Relaxed crystal structures

BaMg5Zn2 (Immm), relaxed in r2SCAN:
{"group": "Immm", "cell": {"a": 4.416, "b": 8.234, "c": 10.949}, "sites": [["Ba", "2a", 0, 0, 0], ["Mg", "2d", 0.5, 0, 0.5], ["Mg", "8l", 0, 0.185, 0.3411], ["Zn", "4j", 0.5, 0, 0.2502]]}

CaMg5Zn2 (Immm), relaxed in r2SCAN:
{"group": "Immm", "cell": {"a": 3.756, "b": 8.604, "c": 10.994}, "sites": [["Ca", "2a", 0, 0, 0], ["Mg", "2d", 0.5, 0, 0.5], ["Mg", "8l", 0, 0.1985, 0.3514], ["Zn", "4j", 0.5, 0, 0.2359]]}

BaMg5Tl2 (Immm), relaxed in r2SCAN:
{"group": "Immm", "cell": {"a": 4.654, "b": 8.488, "c": 11.169}, "sites": [["Ba", "2a", 0, 0, 0], ["Mg", "2d", 0.5, 0, 0.5], ["Mg", "8l", 0, 0.1808, 0.3509], ["Tl", "4j", 0.5, 0, 0.2435]]}
